Relaxed structures from a DFT study of these cases:
- a Ga vacancy with added H near the interface of amorphous Al2O3 on amorphous InGa3Zn2O8
- a Ga vacancy near the interface of amorphous Al2O3 on amorphous InGa3Zn2O8

They can include metastable forms and reference structures, such as a clean host or a free molecule. Learned potentials proposed many of the starting structures, and made any amorphous part.

A periodic cell (Al52Ga29In10O158Zn20, charge -1), relaxed in r2SCAN:
269
Lattice="11 0 0 0 11 0 0 0 25.3497" pbc="T T T"
Ga 8.379 3.837 0.175
O 7.844 9.345 0.259
O 0.317 9.866 0.285
In 2.562 3.873 0.432
Zn 7.51 0.322 0.689
Zn 3.643 0.595 0.703
O 5.639 7.158 0.781
Ga 9.594 9.06 0.903
Ga 5.573 5.228 1.064
O 8.937 5.394 1.118
Ga 3.47 7.31 1.093
O 5.817 3.201 1.235
O 3.707 5.431 1.203
In 10.965 6.153 1.214
O 1.523 7.673 1.223
O 9.051 2.707 1.503
Zn 10.997 2.837 1.616
O 0.409 0.953 1.738
O 3.025 2.24 1.686
O 3.342 10.008 1.774
Zn 1.476 9.621 1.907
O 8.988 10.505 2.124
O 6.292 0.374 2.234
O 0.748 4.452 2.312
O 9.841 7.752 2.296
Ga 6.023 2.123 2.67
Zn 8.247 6.325 2.688
O 3.925 7.723 2.931
O 5.97 5.505 2.952
Ga 10.319 0.32 3.092
Zn 8.817 3.473 3.187
O 7.281 7.877 3.276
In 7.278 9.924 3.412
Ga 2.82 1.972 3.472
Ga 3.853 9.735 3.528
Ga 5.61 7.28 3.647
O 0.383 9.777 3.589
O 4.631 2.578 3.904
O 0.927 6.72 3.928
Ga 10.653 8.031 3.949
O 7.271 2.492 4.001
Zn 4.7 4.619 4.05
O 2.922 0.291 4.144
Ga 1.169 4.806 4.071
O 8.857 5.097 4.123
O 9.91 1.75 4.219
O 5.45 9.529 4.419
O 1.647 2.875 4.528
Zn 2.744 7.092 4.56
O 2.985 5.146 4.694
O 8.557 10.574 4.944
Zn 1.624 10.315 5.125
Ga 8.219 1.392 5.23
O 2.997 8.882 5.2
O 5.128 7.078 5.48
Ga 5.439 2.42 5.611
O 9.878 7.898 5.587
Zn 10.783 2.691 5.706
O 5.915 4.241 5.836
O 0.343 4.614 5.78
In 7.968 4.676 5.921
O 6.548 1.052 6.102
Ga 4.692 8.808 6.195
O 8.744 2.705 6.514
In 2.308 3.866 6.534
Zn 10.562 6.232 6.61
In 8.877 9.369 6.647
O 0.432 10.311 6.568
O 3.918 2.409 6.655
Zn 4.919 5.727 6.873
O 6.848 8.981 7.194
O 4.544 10.432 7.155
O 0.898 2.326 7.32
O 1.135 7.09 7.336
O 8.879 5.69 7.404
Ga 0.707 8.786 7.64
Ga 6.369 10.774 7.571
O 3.294 5.18 7.703
Zn 1.469 0.476 7.751
O 8.45 0.082 8.025
O 4.154 8.062 8.105
Ga 4.35 1.784 8.306
In 7.957 2.219 8.533
O 9.996 8.941 8.454
O 5.86 5.937 8.562
Zn 2.641 6.747 8.632
O 6.065 1.254 8.71
O 1.88 9.573 8.776
Ga 3.784 9.802 8.884
O 3.057 0.711 8.958
Ga 0.236 2.633 9.055
In 6.174 7.918 9.058
Zn 8.649 5.198 9.29
O 9.585 3.208 9.445
O 0.081 0.771 9.521
O 4.331 3.127 9.542
O 1.489 3.817 9.631
O 7.16 3.864 9.625
Ga 5.471 4.566 9.694
O 5.57 9.848 9.693
Ga 9.461 10.799 9.665
O 7.939 7.321 9.947
Ga 9.685 7.881 9.959
O 10.239 6.167 10.088
Zn 1.641 10.872 10.366
O 8.204 0.966 10.514
O 1.974 7.002 10.479
Ga 2.87 3.053 10.613
Zn 6.275 0.388 10.718
O 4.312 5.333 11.018
O 9.948 9.477 10.976
In 0.847 5.33 11.087
O 3.023 9.753 11.155
O 2.191 1.572 11.414
In 9.05 2.651 11.615
O 3.268 4.509 11.703
Zn 7.913 6.488 11.811
O 0.007 3.446 11.94
Ga 2.41 8.149 11.864
O 5.113 1.284 11.993
O 8.494 4.718 12.124
O 6.165 7.217 12.2
Zn 3.573 0.198 12.403
Ga 0.963 1.575 12.826
O 10.161 1.13 12.915
Zn 4.872 5.896 12.867
Ga 10.017 9.154 12.874
O 8.599 7.994 12.982
O 0.749 8.327 12.958
O 3.531 7.454 13.099
Ga 5.904 2.375 13.248
O 0.643 5.628 13.215
O 7.772 2.402 13.332
O 5.963 4.211 13.406
Ga 6.781 8.429 13.441
O 1.898 0.061 13.455
Al 0.05 4.051 13.646
O 6.58 10.224 13.591
Al 7.863 4.248 13.713
O 1.262 2.849 14.081
Al 0.783 7.042 14.217
O 9.88 10.034 14.506
O 9.561 3.973 14.576
Ga 9.61 0.905 14.708
O 7.613 5.716 14.752
Al 3.739 7.589 14.886
O 5.502 1.614 14.953
O 4.294 5.827 15.024
O 5.91 7.728 15.024
Al 6.476 0.082 15.098
O 3.44 9.415 15.064
Al 2.055 10.531 15.108
O 2.112 6.82 15.297
O 10.431 7.293 15.303
O 3.245 3.488 15.623
Al 5.969 5.864 15.562
Al 8.854 6.567 15.733
O 8.072 0.539 15.779
Al 1.599 2.601 15.847
Al 2.699 5.173 15.818
O 2.376 0.994 16.019
O 10.625 1.894 15.99
Al 10.118 8.983 15.991
Al 4.792 2.844 16.108
O 8.416 8.294 16.111
O 0.823 9.672 16.076
O 0.854 4.313 16.153
Al 9.956 3.622 16.382
O 5.93 4.197 16.398
O 5.855 9.975 16.35
Al 6.712 8.356 16.625
Al 4.201 9.513 16.669
O 9.096 5.233 16.912
O 8.217 2.925 16.967
O 4.147 7.79 16.954
O 6.799 6.467 17.12
Al 7.429 4.468 17.319
Al 8.092 1.26 17.427
O 4.48 2.007 17.613
O 2.757 5.395 17.587
O 3.074 10.281 17.68
O 1.684 2.566 17.816
Al 1.331 9.676 17.792
Al 2.846 1.106 17.897
Al 3.03 7.055 18.119
O 10.33 9.139 18.092
O 10.427 3.504 18.23
Al 1.291 4.41 18.158
O 6.681 0.664 18.307
O 1.562 8.017 18.27
O 9.478 0.816 18.45
O 6.941 8.648 18.376
Al 0.057 1.837 18.511
O 1.026 0.229 18.606
O 0.238 5.797 18.568
Al 9.587 5.11 18.926
Al 7.362 6.932 18.852
Al 10.886 7.489 18.944
O 7.619 4.845 19.044
O 9.107 6.933 19.066
Al 5.295 1.63 19.169
Al 9.582 10.26 19.328
Al 6.52 10.138 19.354
O 3.576 1.016 19.653
O 4.894 9.41 19.711
O 3.614 6.868 19.766
O 1.995 4.295 19.999
O 6.095 2.991 20.103
O 6.115 6.529 20.066
O 8.084 10.052 20.227
O 0.574 1.912 20.259
Al 1.09 0.178 20.485
Al 6.296 4.781 20.479
O 5.889 0.54 20.611
O 2.253 9.798 20.604
O 9.89 4.75 20.657
Al 3.057 5.525 20.75
O 0.304 7.547 20.676
Al 5.037 7.877 20.673
Al 3.923 10.555 20.662
O 10.552 10.334 20.777
Al 1.436 3.086 21.175
O 4.487 4.652 21.368
Al 6.683 1.915 21.452
Al 0.166 5.858 21.501
Al 1.865 8.172 21.523
O 6.359 8.579 21.718
O 1.925 6.267 21.888
O 3.704 8.205 21.92
Al 7.73 9.565 21.899
O 8.365 2.351 21.971
O 7.305 4.904 22.024
Al 9.003 4.246 22.132
O 2.794 2.471 22.224
O 1.122 0.401 22.297
O 0.539 4.001 22.361
O 4.059 10.972 22.48
Al 4.232 3.431 22.635
Al 10.75 10.162 22.591
O 9.222 9.044 22.728
O 5.729 2.498 22.835
O 9.906 6.037 22.759
O 7.237 0.063 22.9
Al 2.605 0.846 23.038
O 0.95 8.821 23.049
Al 8.545 1.335 23.447
Al 6.67 5.748 23.461
O 5.104 6.386 23.482
Al 9.341 7.459 23.544
Al 4.296 7.896 23.519
Al 5.502 10.787 23.536
O 10.052 0.457 23.889
O 9.374 3.763 23.918
Al 0.143 3.949 24.037
O 7.681 7.088 24.071
O 5.442 9.141 24.208
O 4.112 3.474 24.411
O 2.218 0.521 24.701
O 2.987 7.978 24.699
O 7.598 1.929 24.845
Al 5.775 2.626 24.758
O 6.698 4.547 24.831
Al 1.17 8.357 24.789
O 5.227 0.864 24.924
O 0.626 2.565 25.041
O 1.004 5.137 25.001
O 10.363 7.683 24.986
Al 6.645 8.16 25.078
Al 0.494 0.715 25.206

A periodic cell (Al52Ga29In10O158Zn20, charge -1), relaxed in r2SCAN:
269
Lattice="11 0 0 0 11 0 0 0 25.3497" pbc="T T T"
Ga 8.375 3.884 0.22
O 7.86 9.354 0.238
O 0.302 9.887 0.277
In 2.531 3.885 0.427
Zn 7.544 0.322 0.694
Zn 3.626 0.641 0.687
O 5.622 7.172 0.766
Ga 9.591 9.073 0.914
Ga 5.548 5.224 1.004
Ga 3.443 7.325 1.053
O 5.786 3.183 1.223
O 8.933 5.447 1.155
O 3.686 5.45 1.175
In 10.966 6.17 1.226
O 1.511 7.701 1.21
O 8.992 2.798 1.601
O 3.003 2.267 1.677
Zn 10.938 2.864 1.673
O 3.312 10.06 1.741
O 0.365 0.978 1.752
Zn 1.454 9.677 1.899
O 8.984 10.534 2.12
O 6.267 0.347 2.173
O 0.765 4.471 2.323
O 9.849 7.772 2.311
Ga 6.007 2.084 2.642
Zn 8.28 6.356 2.773
O 5.972 5.489 2.864
O 3.917 7.781 2.856
Ga 10.284 0.362 3.137
O 7.25 7.942 3.184
Zn 8.707 3.587 3.296
In 7.28 9.978 3.426
Ga 2.804 1.993 3.46
Ga 5.602 7.257 3.452
Ga 3.842 9.808 3.483
O 0.371 9.809 3.583
O 4.624 2.518 3.903
O 0.952 6.732 3.926
Ga 10.685 8.059 3.944
O 7.245 2.42 3.972
Zn 4.742 4.556 3.977
O 2.856 0.316 4.12
Ga 1.251 4.814 4.077
O 9.94 1.826 4.25
O 8.708 5.176 4.297
O 5.434 9.733 4.392
O 1.707 2.932 4.549
Zn 2.781 7.14 4.487
O 3.069 5.197 4.701
O 8.61 10.647 4.916
O 3.008 8.927 5.136
Zn 1.599 10.316 5.123
Ga 8.241 1.466 5.249
O 5.149 7.194 5.296
Ga 5.45 2.403 5.619
O 9.917 7.949 5.58
O 5.878 4.231 5.687
Zn 10.733 2.814 5.771
O 0.451 4.665 5.804
Ga 4.758 8.901 6.047
O 6.61 1.108 6.201
In 7.808 4.918 6.196
O 8.75 2.817 6.51
Zn 10.678 6.303 6.544
In 2.357 3.884 6.585
Zn 4.779 5.81 6.561
In 8.973 9.471 6.639
O 0.436 10.333 6.595
O 3.988 2.474 6.763
O 6.926 9.053 7.105
O 4.564 10.433 7.097
O 0.934 2.338 7.322
O 1.247 7.142 7.324
O 9.127 5.737 7.488
Ga 6.354 10.784 7.644
Zn 1.606 0.516 7.688
Ga 0.766 8.816 7.676
O 3.437 5.195 7.758
O 6.267 5.917 7.809
O 8.538 0.109 8.07
O 4.223 8.032 8.068
Ga 4.422 2.002 8.48
In 8.027 2.212 8.483
O 10.047 8.913 8.464
Zn 2.702 6.782 8.652
O 1.984 9.67 8.711
O 6.103 1.319 8.774
In 6.239 7.824 8.839
Ga 3.873 9.806 8.804
O 3.171 0.791 8.95
Ga 0.342 2.627 9.09
Ga 5.647 4.804 9.22
O 7.258 3.967 9.332
Zn 8.917 5.07 9.287
O 9.664 3.15 9.479
O 5.682 9.87 9.545
O 0.153 0.785 9.587
O 1.551 3.869 9.607
O 4.477 3.391 9.702
Ga 9.527 10.822 9.704
Ga 9.627 7.864 9.938
O 7.865 7.404 10.032
Zn 1.802 0.026 10.322
O 10.186 6.181 10.308
O 5.245 6.302 10.299
O 1.926 7.104 10.455
O 8.248 0.967 10.551
Zn 6.324 0.383 10.674
Ga 2.938 3.295 10.736
O 9.911 9.45 10.977
O 3.064 9.823 11.143
In 0.906 5.377 11.189
O 2.346 1.679 11.428
In 9.164 2.569 11.636
O 5.834 5.967 11.627
Zn 7.845 6.346 11.729
Ga 2.306 8.28 11.826
O 2.81 4.609 11.939
O 0.052 3.462 11.983
O 5.284 1.229 12.088
O 8.418 4.54 12.127
Zn 3.651 0.255 12.394
Zn 4.149 5.725 12.593
Ga 1.057 1.607 12.797
Ga 9.953 9.125 12.823
O 10.276 1.074 12.864
O 3.543 7.563 12.943
O 8.476 7.903 12.898
O 0.689 8.354 13.028
O 0.5 5.698 13.327
O 1.985 0.075 13.431
Ga 6.088 2.182 13.429
O 7.968 2.212 13.526
O 6.121 4.023 13.739
Al 0.113 4.053 13.69
Al 8.018 4.137 13.789
O 6.666 10.218 13.804
O 1.289 2.824 14.116
Ga 7.215 8.534 14.081
Al 0.669 7.089 14.348
O 9.694 10.022 14.423
Ga 9.479 0.98 14.615
O 9.625 3.918 14.606
O 4.159 5.703 14.747
O 7.669 5.671 14.723
Al 3.78 7.542 14.703
O 5.792 7.539 14.903
Al 5.885 5.391 14.996
O 5.53 1.537 15.109
O 3.371 9.311 15.093
Al 2.031 10.509 15.073
Al 6.485 0.023 15.33
O 2.126 6.845 15.273
O 10.287 7.344 15.447
O 3.24 3.444 15.666
Al 2.644 5.135 15.778
O 8.108 0.462 15.913
Al 1.593 2.551 15.866
Al 8.672 6.566 15.922
O 8.111 8.359 15.873
O 2.372 0.942 16.033
O 10.578 1.863 15.972
Al 9.979 9.07 15.965
O 0.721 9.711 16.003
Al 4.767 2.806 16.183
O 0.876 4.293 16.161
Al 9.944 3.577 16.405
O 5.848 4.227 16.419
O 5.764 9.849 16.418
Al 6.368 8.105 16.731
Al 4.109 9.447 16.686
O 9.133 5.171 16.94
O 8.142 2.934 16.962
O 7.033 6.427 17.136
O 4.346 7.743 17.071
Al 7.379 4.516 17.319
Al 8.085 1.282 17.491
O 2.775 5.387 17.549
O 4.443 1.975 17.673
Al 1.245 9.659 17.725
O 2.999 10.223 17.688
O 1.669 2.524 17.823
Al 2.818 1.054 17.921
O 10.261 9.135 18.024
Al 3.055 7.029 18.111
O 10.416 3.46 18.236
Al 1.324 4.379 18.156
O 1.553 7.992 18.173
O 6.649 0.632 18.306
O 6.923 8.573 18.393
O 9.455 0.835 18.517
Al 0.045 1.812 18.541
O 0.979 0.189 18.602
O 0.265 5.747 18.573
Al 9.6 5.058 18.915
Al 7.411 6.899 18.907
Al 10.911 7.443 18.905
O 7.623 4.815 19.07
O 9.152 6.905 19.052
Al 5.27 1.586 19.212
Al 6.503 10.088 19.333
Al 9.568 10.249 19.329
O 3.538 0.957 19.676
O 4.875 9.38 19.704
O 3.59 6.846 19.769
O 2.008 4.26 19.996
O 6.085 2.954 20.12
O 6.103 6.492 20.06
O 8.068 10.023 20.21
O 0.585 1.884 20.268
Al 1.088 0.144 20.483
Al 6.292 4.746 20.488
O 5.875 0.506 20.624
O 0.323 7.533 20.635
O 2.234 9.754 20.603
O 9.888 4.736 20.658
Al 5.036 7.848 20.665
Al 3.9 10.499 20.682
Al 3.048 5.502 20.758
O 10.543 10.309 20.773
Al 1.427 3.07 21.188
O 4.483 4.637 21.372
Al 6.681 1.878 21.473
Al 0.151 5.856 21.488
Al 1.857 8.152 21.523
O 6.362 8.549 21.7
O 1.91 6.245 21.888
O 3.704 8.19 21.911
Al 7.714 9.561 21.892
O 8.363 2.352 21.984
O 7.301 4.898 22.028
Al 8.997 4.239 22.138
O 2.789 2.464 22.232
O 1.12 0.376 22.29
O 0.513 3.978 22.37
O 4.037 10.949 22.487
Al 4.228 3.424 22.646
Al 10.739 10.158 22.592
O 9.9 6.055 22.743
O 9.206 9.05 22.726
O 5.726 2.492 22.843
O 7.222 0.074 22.881
Al 2.591 0.841 23.039
O 0.928 8.804 23.039
Al 8.538 1.337 23.458
Al 6.668 5.752 23.457
O 5.096 6.376 23.48
Al 9.335 7.467 23.549
Al 4.301 7.895 23.512
Al 5.488 10.79 23.536
O 10.046 0.467 23.883
O 9.348 3.804 23.943
Al 0.118 3.967 24.05
O 7.675 7.089 24.07
O 5.451 9.139 24.191
O 4.106 3.487 24.416
O 2.185 0.561 24.702
O 2.974 7.996 24.673
Al 5.77 2.617 24.766
O 6.695 4.558 24.839
Al 1.151 8.37 24.786
O 5.2 0.871 24.904
O 7.604 1.925 24.862
O 0.989 5.163 24.993
O 10.353 7.694 24.99
O 0.577 2.595 25.075
Al 6.652 8.171 25.083
Al 0.467 0.745 25.224

A periodic cell (Al52Ga29In10O158Zn20, charge -1), relaxed in r2SCAN:
269
Lattice="11 0 0 0 11 0 0 0 25.3497" pbc="T T T"
Ga 8.367 3.894 0.224
O 7.866 9.36 0.234
O 0.288 9.895 0.278
In 2.512 3.893 0.427
Zn 7.568 0.323 0.713
Zn 3.604 0.672 0.69
O 5.617 7.181 0.757
Ga 9.586 9.075 0.934
Ga 5.539 5.226 0.976
Ga 3.42 7.33 1.032
O 5.778 3.185 1.215
O 3.679 5.459 1.164
O 8.933 5.456 1.161
In 10.968 6.172 1.249
O 1.501 7.713 1.205
O 8.983 2.814 1.607
O 2.99 2.29 1.685
Zn 10.931 2.865 1.696
O 3.298 10.095 1.738
O 0.354 0.98 1.753
Zn 1.445 9.701 1.9
O 8.984 10.54 2.133
O 6.275 0.342 2.175
O 0.776 4.466 2.34
O 9.863 7.776 2.334
Ga 6.033 2.083 2.627
O 5.993 5.501 2.82
Zn 8.293 6.385 2.788
O 3.913 7.812 2.807
O 7.251 7.984 3.125
Ga 10.288 0.362 3.157
Zn 8.7 3.641 3.291
Ga 5.608 7.281 3.349
Ga 2.823 2.013 3.469
Ga 3.842 9.85 3.471
In 7.286 10.006 3.475
O 0.38 9.815 3.593
O 7.281 2.42 3.947
O 4.653 2.52 3.889
Zn 4.78 4.554 3.936
O 0.983 6.723 3.897
Ga 10.718 8.053 3.963
O 2.844 0.339 4.125
Ga 1.288 4.816 4.094
O 10.005 1.852 4.257
O 8.719 5.212 4.311
Zn 2.814 7.146 4.422
O 5.42 9.783 4.403
O 1.754 2.954 4.581
O 3.124 5.208 4.707
O 8.673 10.667 4.921
O 2.976 8.94 5.085
Zn 1.591 10.35 5.14
Ga 8.313 1.503 5.227
O 5.139 7.244 5.184
Ga 5.497 2.428 5.598
O 5.926 4.244 5.635
O 10 7.949 5.617
Zn 10.747 2.87 5.827
O 0.534 4.693 5.842
Ga 4.667 8.898 6.023
O 6.677 1.141 6.167
In 7.838 4.973 6.239
Zn 4.833 5.853 6.412
O 8.791 2.85 6.491
In 2.43 3.871 6.6
Zn 10.781 6.332 6.616
In 9.129 9.537 6.688
O 0.493 10.274 6.655
O 4.056 2.463 6.766
O 4.591 10.487 7.037
O 7.082 9.135 7.191
O 0.957 2.386 7.385
O 1.422 7.071 7.387
O 9.241 5.698 7.506
Ga 6.376 10.808 7.509
O 6.348 6.04 7.633
Ga 0.888 8.736 7.75
Zn 1.518 0.528 7.786
O 3.665 5.13 7.751
O 4.252 8.105 7.855
O 8.78 0.204 8.085
O 10.15 8.796 8.44
Ga 4.472 1.969 8.488
In 8.05 2.232 8.466
O 6.152 1.233 8.745
Zn 2.951 6.758 8.741
Ga 3.899 9.858 8.733
In 6.221 7.832 8.835
O 2.033 9.673 8.787
O 3.194 0.788 8.944
O 7.162 4.035 9.045
Ga 5.48 4.857 8.958
Ga 0.361 2.732 9.156
Zn 8.839 5.146 9.312
O 9.646 3.206 9.505
O 1.615 3.949 9.643
O 5.592 9.794 9.614
O 0.233 0.871 9.668
O 4.532 3.345 9.697
Ga 9.581 10.927 9.777
O 4.899 6.322 9.947
O 7.884 7.277 9.944
Ga 9.623 7.868 9.929
Zn 1.904 0.124 10.39
O 10.193 6.2 10.37
O 1.979 7.196 10.465
O 8.234 1.009 10.567
Zn 6.313 0.337 10.663
Ga 3.038 3.396 10.779
O 9.863 9.478 10.953
In 0.976 5.459 11.181
O 3.048 9.89 11.273
O 2.421 1.8 11.493
In 9.185 2.599 11.641
O 3.07 4.873 11.827
Zn 4.417 6.257 11.844
Zn 7.903 6.379 11.765
Ga 2.248 8.366 11.888
O 0.071 3.535 11.953
O 5.3 1.242 12.062
O 8.336 4.538 12.079
O 6.121 6.94 12.352
Zn 3.695 0.28 12.509
O 10.298 1.133 12.829
Ga 1.084 1.645 12.813
Ga 9.892 9.148 12.816
O 8.487 7.93 12.908
O 3.506 7.57 12.974
O 0.661 8.396 13.027
O 0.552 5.724 13.287
Ga 6.087 2.193 13.409
O 1.975 0.125 13.474
O 7.981 2.22 13.524
Ga 6.713 8.308 13.518
O 6.116 4.019 13.696
Al 0.113 4.099 13.666
O 6.506 10.104 13.672
Al 7.989 4.158 13.782
O 1.288 2.885 14.113
Al 0.673 7.103 14.325
O 9.697 10.09 14.378
Ga 9.445 1.019 14.577
O 9.618 3.974 14.566
O 7.634 5.67 14.73
Al 3.755 7.478 14.773
Al 5.831 5.383 14.944
O 4.127 5.705 14.901
O 5.494 1.485 15.047
O 5.755 7.567 14.98
O 3.315 9.301 15.086
Al 1.973 10.493 15.101
Al 6.451 10.928 15.209
O 2.076 6.838 15.303
O 10.271 7.34 15.359
O 3.203 3.415 15.698
O 8.04 0.462 15.835
Al 2.654 5.129 15.804
O 10.544 1.892 15.925
Al 1.552 2.557 15.872
Al 8.658 6.602 15.889
Al 9.903 9.058 15.867
O 8.207 8.374 16.045
O 0.643 9.704 16.032
O 2.303 0.936 16.05
Al 4.748 2.765 16.154
O 0.828 4.291 16.19
Al 9.925 3.607 16.387
O 5.847 4.172 16.37
O 5.737 9.86 16.401
Al 6.47 8.162 16.655
Al 4.082 9.428 16.676
O 8.145 2.941 16.926
O 9.119 5.201 16.933
O 6.988 6.426 17.138
O 4.241 7.736 17.057
Al 7.355 4.53 17.273
Al 8.051 1.272 17.427
O 2.718 5.369 17.585
O 4.413 1.939 17.652
O 2.956 10.21 17.679
O 1.624 2.519 17.839
Al 1.178 9.639 17.756
Al 2.773 1.04 17.919
Al 3.006 7.023 18.107
O 10.377 3.465 18.244
Al 1.272 4.372 18.155
O 1.512 7.976 18.214
O 10.286 9.123 18.162
O 6.638 0.645 18.311
O 6.873 8.585 18.395
O 9.423 0.824 18.479
O 0.959 0.197 18.624
Al 0.007 1.815 18.554
O 0.217 5.747 18.627
Al 9.538 5.047 18.928
Al 7.36 6.911 18.876
Al 10.854 7.463 18.927
O 7.589 4.786 19.049
O 9.101 6.892 19.103
Al 5.242 1.586 19.192
Al 6.477 10.099 19.316
Al 9.537 10.262 19.351
O 3.504 0.963 19.678
O 4.852 9.385 19.723
O 3.57 6.846 19.767
O 1.967 4.262 20.008
O 6.043 2.952 20.122
O 6.081 6.489 20.06
O 8.029 10.027 20.224
O 0.537 1.89 20.289
Al 1.059 0.15 20.494
Al 6.276 4.742 20.463
O 5.834 0.505 20.621
Al 4.996 7.835 20.647
O 2.208 9.758 20.622
O 9.842 4.717 20.677
Al 3.027 5.497 20.74
O 0.283 7.515 20.669
Al 3.879 10.516 20.685
O 10.504 10.331 20.804
Al 1.407 3.063 21.197
O 4.453 4.641 21.375
Al 6.643 1.874 21.464
Al 0.119 5.817 21.511
Al 1.837 8.166 21.538
O 6.332 8.534 21.707
O 1.884 6.26 21.865
O 3.683 8.181 21.915
Al 7.689 9.558 21.9
O 8.327 2.345 21.984
O 7.268 4.893 22.021
Al 8.943 4.205 22.14
O 2.77 2.463 22.239
O 1.1 0.383 22.303
O 0.517 4.003 22.377
O 4.014 10.945 22.497
Al 4.209 3.425 22.647
Al 10.712 10.172 22.611
O 9.181 9.052 22.735
O 5.704 2.487 22.845
O 9.885 6.052 22.767
O 7.195 0.07 22.883
Al 2.573 0.844 23.048
O 0.903 8.81 23.046
Al 6.655 5.76 23.448
Al 8.508 1.332 23.46
O 5.079 6.381 23.484
Al 4.293 7.907 23.512
Al 5.466 10.801 23.545
Al 9.324 7.471 23.561
O 10.021 0.474 23.891
O 9.326 3.793 23.937
Al 0.095 3.982 24.055
O 7.658 7.097 24.065
O 5.449 9.144 24.185
O 4.094 3.5 24.418
O 2.164 0.576 24.71
O 2.959 8.009 24.662
Al 5.755 2.614 24.765
O 6.689 4.566 24.831
Al 1.13 8.38 24.793
O 5.173 0.88 24.907
O 7.586 1.921 24.868
O 0.973 5.175 24.998
O 10.338 7.699 25.004
O 0.555 2.609 25.08
Al 6.653 8.184 25.088
Al 0.447 0.758 25.231
